Relaxed crystal structures

V8GaC4 (C2/m), relaxed in r2SCAN+rVV10:
{"group": "C2/m", "cell": {"a": 13.7, "b": 2.855, "c": 9.415, "beta": 128.68}, "sites": [["V", "4i", 0.0398, 0, 0.7495], ["V", "4i", 0.2957, 0, 0.9232], ["V", "4i", 0.3313, 0, 0.664], ["V", "4i", 0.3811, 0, 0.4177], ["Ga", "2a", 0, 0, 0], ["C", "4i", 0.1454, 0, 0.4609], ["C", "4i", 0.3329, 0, 0.1666]]}

Ta2Ga2C (P63/mmc), relaxed in r2SCAN+rVV10:
{"group": "P6_3/mmc", "cell": {"a": 3.081, "c": 18.537}, "sites": [["Ta", "4f", "1/3", "2/3", 0.0669], ["Ga", "4f", "1/3", "2/3", 0.6843], ["C", "2a", 0, 0, 0]]}

BaGaC3 (P6/mmm), relaxed in r2SCAN+rVV10:
{"group": "P6/mmm", "cell": {"a": 4.33, "c": 10.226}, "sites": [["Ba", "2e", 0, 0, 0.2639], ["Ga", "2d", "1/3", "2/3", 0.5], ["C", "6j", 0.3331, 0, 0]]}

KBaGaC6 (P-3m1), relaxed in r2SCAN+rVV10:
{"group": "P-3m1", "cell": {"a": 4.316, "c": 19.388}, "sites": [["K", "2d", "1/3", "2/3", 0.0991], ["Ba", "2c", 0, 0, 0.3741], ["Ga", "2d", "1/3", "2/3", 0.4999], ["C", "12j", 0.3333, 0, 0.2358]]}

Cs3Ga3C16 (P6/mmm), relaxed in r2SCAN+rVV10:
{"group": "P6/mmm", "cell": {"a": 4.954, "c": 18.048}, "sites": [["Cs", "1a", 0, 0, 0], ["Cs", "2e", 0, 0, 0.3373], ["Ga", "3g", 0.5, 0, 0.5], ["C", "4h", "1/3", "2/3", 0.164], ["C", "12o", 0.1666, 0.3332, 0.1649]]}

CsGaC9Te2 (P2/m), relaxed in r2SCAN+rVV10:
{"group": "P2/m", "cell": {"a": 7.331, "b": 12.276, "c": 7.36, "beta": 119.77}, "sites": [["Cs", "2i", 0, 0.2648, 0], ["Ga", "2n", 0.2478, 0.5, 0.4989], ["Te", "2n", 0.3545, 0.5, 0.1984], ["Te", "2k", 0, 0.3406, 0.5], ["C", "2m", 0.1113, 0, 0.2227], ["C", "2m", 0.4448, 0, 0.2225], ["C", "2m", 0.7777, 0, 0.2226], ["C", "2m", 0.111, 0, 0.5556], ["C", "2m", 0.4444, 0, 0.5556], ["C", "2m", 0.7778, 0, 0.5553], ["C", "2m", 0.1113, 0, 0.8888], ["C", "2m", 0.4444, 0, 0.889], ["C", "2m", 0.7775, 0, 0.8889]]}

CsGaC9Te2 (Fmmm), relaxed in r2SCAN+rVV10:
{"group": "Fmmm", "cell": {"a": 7.321, "b": 12.78, "c": 20.927}, "sites": [["Cs", "8i", 0, 0, 0.163], ["Ga", "8f", 0.25, 0.25, 0.25], ["Te", "16m", 0, 0.1619, 0.3249], ["C", "8h", 0, 0.1114, 0], ["C", "8h", 0, 0.2223, 0], ["C", "8h", 0, 0.4446, 0], ["C", "16o", 0.3336, 0.1113, 0], ["C", "16o", 0.3333, 0.2222, 0], ["C", "16o", 0.333, 0.4444, 0]]}

CsGaC9Te2 (Fmmm), relaxed in LDA:
{"group": "Fmmm", "cell": {"a": 7.287, "b": 12.716, "c": 20.392}, "sites": [["Cs", "8i", 0, 0, 0.1647], ["Ga", "8f", 0.25, 0.25, 0.25], ["Te", "16m", 0, 0.1601, 0.325], ["C", "8h", 0, 0.1114, 0], ["C", "8h", 0, 0.2223, 0], ["C", "8h", 0, 0.4446, 0], ["C", "16o", 0.3336, 0.1113, 0], ["C", "16o", 0.3333, 0.2222, 0], ["C", "16o", 0.333, 0.4444, 0]]}

CsGaC7Sb2 (C2/m), relaxed in r2SCAN+rVV10:
{"group": "C2/m", "cell": {"a": 6.55, "b": 22.885, "c": 6.485, "beta": 120.33}, "sites": [["Cs", "4g", 0, 0.1415, 0], ["Ga", "4h", 0, 0.2502, 0.5], ["Sb", "8j", 0.1318, 0.3234, 0.2623], ["C", "4i", 0.1905, 0, 0.2384], ["C", "4i", 0.3331, 0, 0.6665], ["C", "4i", 0.4764, 0, 0.0953], ["C", "4i", 0.6185, 0, 0.5232], ["C", "4i", 0.7611, 0, 0.9521], ["C", "4i", 0.9043, 0, 0.3811], ["C", "4i", 0.0476, 0, 0.8091]]}

CsGaSb2 (Cmme), relaxed in r2SCAN+rVV10:
{"group": "Cmme", "cell": {"a": 7.23, "b": 10.464, "c": 7.737}, "sites": [["Cs", "4g", 0, 0.25, 0.6905], ["Ga", "4a", 0.25, 0, 0], ["Sb", "8m", 0, 0.1133, 0.2085]]}

CsGaC9SbTe (Cm), relaxed in r2SCAN+rVV10:
{"group": "Cm", "cell": {"a": 12.69, "b": 7.338, "c": 10.812, "beta": 101.18}, "sites": [["Cs", "2a", 0.0512, 0, 0.3071], ["Cs", "2a", 0.6126, 0, 0.675], ["Ga", "4b", 0.3347, 0.2501, 0.5084], ["Sb", "2a", 0.2318, 0, 0.6497], ["Sb", "2a", 0.9839, 0, 0.6501], ["Te", "2a", 0.3952, 0, 0.3598], ["Te", "2a", 0.7261, 0, 0.3585], ["C", "2a", 0.1114, 0, 0.0008], ["C", "2a", 0.2225, 0, 0.0014], ["C", "2a", 0.4443, 0, -0.0003], ["C", "2a", 0.5554, 0, -0.0004], ["C", "2a", 0.7776, 0, -0.0006], ["C", "2a", 0.8887, 0, -0.0011], ["C", "4b", 0.1111, 0.3333, 0], ["C", "4b", 0.2223, 0.3331, 0], ["C", "4b", 0.4443, 0.3331, -0.0005], ["C", "4b", 0.5556, 0.3333, 0.0001], ["C", "4b", 0.7779, 0.3335, 0.0007], ["C", "4b", 0.8888, 0.3334, 0.0002]]}

RbGaC9Te2 (Fmmm), relaxed in r2SCAN+rVV10:
{"group": "Fmmm", "cell": {"a": 7.32, "b": 12.778, "c": 20.547}, "sites": [["Rb", "8i", 0, 0, 0.1664], ["Ga", "8f", 0.25, 0.25, 0.25], ["Te", "16m", 0, 0.1599, 0.3252], ["C", "8h", 0, 0.1115, 0], ["C", "8h", 0, 0.2223, 0], ["C", "8h", 0, 0.4446, 0], ["C", "16o", 0.3336, 0.1113, 0], ["C", "16o", 0.3333, 0.2222, 0], ["C", "16o", 0.3329, 0.4444, 0]]}

RbGaC9Te2 (Fmmm), relaxed in r2SCAN:
{"group": "Fmmm", "cell": {"a": 7.325, "b": 12.789, "c": 21.52}, "sites": [["Rb", "8i", 0, 0, 0.1712], ["Ga", "8f", 0.25, 0.25, 0.25], ["Te", "16m", 0, 0.1623, 0.3231], ["C", "8h", 0, 0.1114, 0], ["C", "8h", 0, 0.2223, 0], ["C", "8h", 0, 0.4445, 0], ["C", "16o", 0.3336, 0.1113, 0], ["C", "16o", 0.3333, 0.2222, 0], ["C", "16o", 0.333, 0.4444, 0]]}

RbGaC9Te2 (C2/m), relaxed in r2SCAN+rVV10:
{"group": "C2/m", "cell": {"a": 12.785, "b": 7.32, "c": 20.108, "beta": 92.07}, "sites": [["Rb", "4i", 0.7642, 0, 0.2492], ["Rb", "4i", 0.2544, 0, 0.0793], ["Ga", "8j", 0.0089, 0.2499, 0.1614], ["Te", "4i", 0.1017, 0, 0.2385], ["Te", "4i", 0.425, 0, 0.2385], ["Te", "4i", 0.9107, 0, 0.0861], ["Te", "4i", 0.5988, 0, 0.0863], ["C", "4i", 0.884, 0, 0.4163], ["C", "4i", 0.995, 0, 0.4169], ["C", "4i", 0.2172, 0, 0.4171], ["C", "4i", 0.3282, 0, 0.4171], ["C", "4i", 0.5505, 0, 0.4169], ["C", "4i", 0.6613, 0, 0.4163], ["C", "8j", 0.8839, 0.3335, 0.4169], ["C", "8j", 0.9949, 0.3333, 0.417], ["C", "8j", 0.2171, 0.3332, 0.4163], ["C", "8j", 0.3282, 0.3331, 0.4163], ["C", "8j", 0.5505, 0.3333, 0.417], ["C", "8j", 0.6615, 0.3335, 0.4169]]}

RbGaC9Te2 (Pmna), relaxed in r2SCAN+rVV10:
{"group": "Pmna", "cell": {"a": 12.763, "b": 10.739, "c": 7.352}, "sites": [["Rb", "4h", 0, 0.2041, 0.3954], ["Ga", "4e", 0.1392, 0, 0], ["Te", "4h", 0, 0.1651, 0.8831], ["Te", "4g", 0.25, 0.1203, 0.25], ["C", "4f", 0.1112, 0.5, 0], ["C", "4f", 0.2221, 0.5, 0], ["C", "4f", 0.4444, 0.5, 0], ["C", "8i", 0.1112, 0.4994, 0.333], ["C", "8i", 0.2224, 0.5, 0.3333], ["C", "8i", 0.4444, 0.4986, 0.3335]]}

RbGaC9Te2 (P21/c), relaxed in r2SCAN+rVV10:
{"group": "P2_1/c", "cell": {"a": 10.576, "b": 7.35, "c": 12.734, "beta": 95.45}, "sites": [["Rb", "4e", 0.1811, 0.4136, 0.9462], ["Ga", "4e", 0.0022, 0.9542, 0.8629], ["Te", "4e", 0.1713, 0.8995, 0.0276], ["Te", "4e", 0.1043, 0.1446, 0.7143], ["C", "4e", 0.5022, 0, 0.1113], ["C", "4e", 0.5011, 0, 0.2222], ["C", "4e", 0.4998, 0, 0.4443], ["C", "4e", 0.4996, 0.333, 0.1112], ["C", "4e", 0.4994, 0.3333, 0.2223], ["C", "4e", 0.4967, 0.3336, 0.4442], ["C", "4e", 0.5022, 0.667, 0.1114], ["C", "4e", 0.5008, 0.6667, 0.2224], ["C", "4e", 0.5008, 0.6664, 0.4445]]}

CsGaC9Te2 (P21/c), relaxed in r2SCAN+rVV10:
{"group": "P2_1/c", "cell": {"a": 11.105, "b": 7.359, "c": 12.739, "beta": 101.47}, "sites": [["Cs", "4e", 0.1923, 0.4244, 0.9581], ["Ga", "4e", 0.0031, 0.949, 0.8644], ["Te", "4e", 0.1704, 0.9145, 0.0449], ["Te", "4e", 0.0952, 0.1345, 0.7193], ["C", "4e", 0.5024, 0, 0.1116], ["C", "4e", 0.5015, 0, 0.2224], ["C", "4e", 0.4994, 0, 0.4442], ["C", "4e", 0.5007, 0.3331, 0.1114], ["C", "4e", 0.4996, 0.3333, 0.2223], ["C", "4e", 0.498, 0.3336, 0.4441], ["C", "4e", 0.5015, 0.6669, 0.1115], ["C", "4e", 0.5004, 0.6666, 0.2224], ["C", "4e", 0.4995, 0.6664, 0.4444]]}

CsGaC9Te2 (C2/m), relaxed in r2SCAN+rVV10:
{"group": "C2/m", "cell": {"a": 12.783, "b": 7.322, "c": 20.693, "beta": 91.96}, "sites": [["Cs", "4i", 0.7642, 0, 0.2549], ["Cs", "4i", 0.2544, 0, 0.0778], ["Ga", "8j", 0.0093, 0.25, 0.1661], ["Te", "4i", 0.1006, 0, 0.2419], ["Te", "4i", 0.4263, 0, 0.2419], ["Te", "4i", 0.916, 0, 0.0908], ["Te", "4i", 0.5942, 0, 0.0908], ["C", "4i", 0.8857, 0, 0.4189], ["C", "4i", 0.9967, 0, 0.4191], ["C", "4i", 0.219, 0, 0.4191], ["C", "4i", 0.3299, 0, 0.4191], ["C", "4i", 0.5522, 0, 0.4191], ["C", "4i", 0.6631, 0, 0.4189], ["C", "8j", 0.8857, 0.3335, 0.419], ["C", "8j", 0.9966, 0.3333, 0.4191], ["C", "8j", 0.2189, 0.3332, 0.4188], ["C", "8j", 0.33, 0.3332, 0.4189], ["C", "8j", 0.5523, 0.3333, 0.4191], ["C", "8j", 0.6632, 0.3335, 0.419]]}
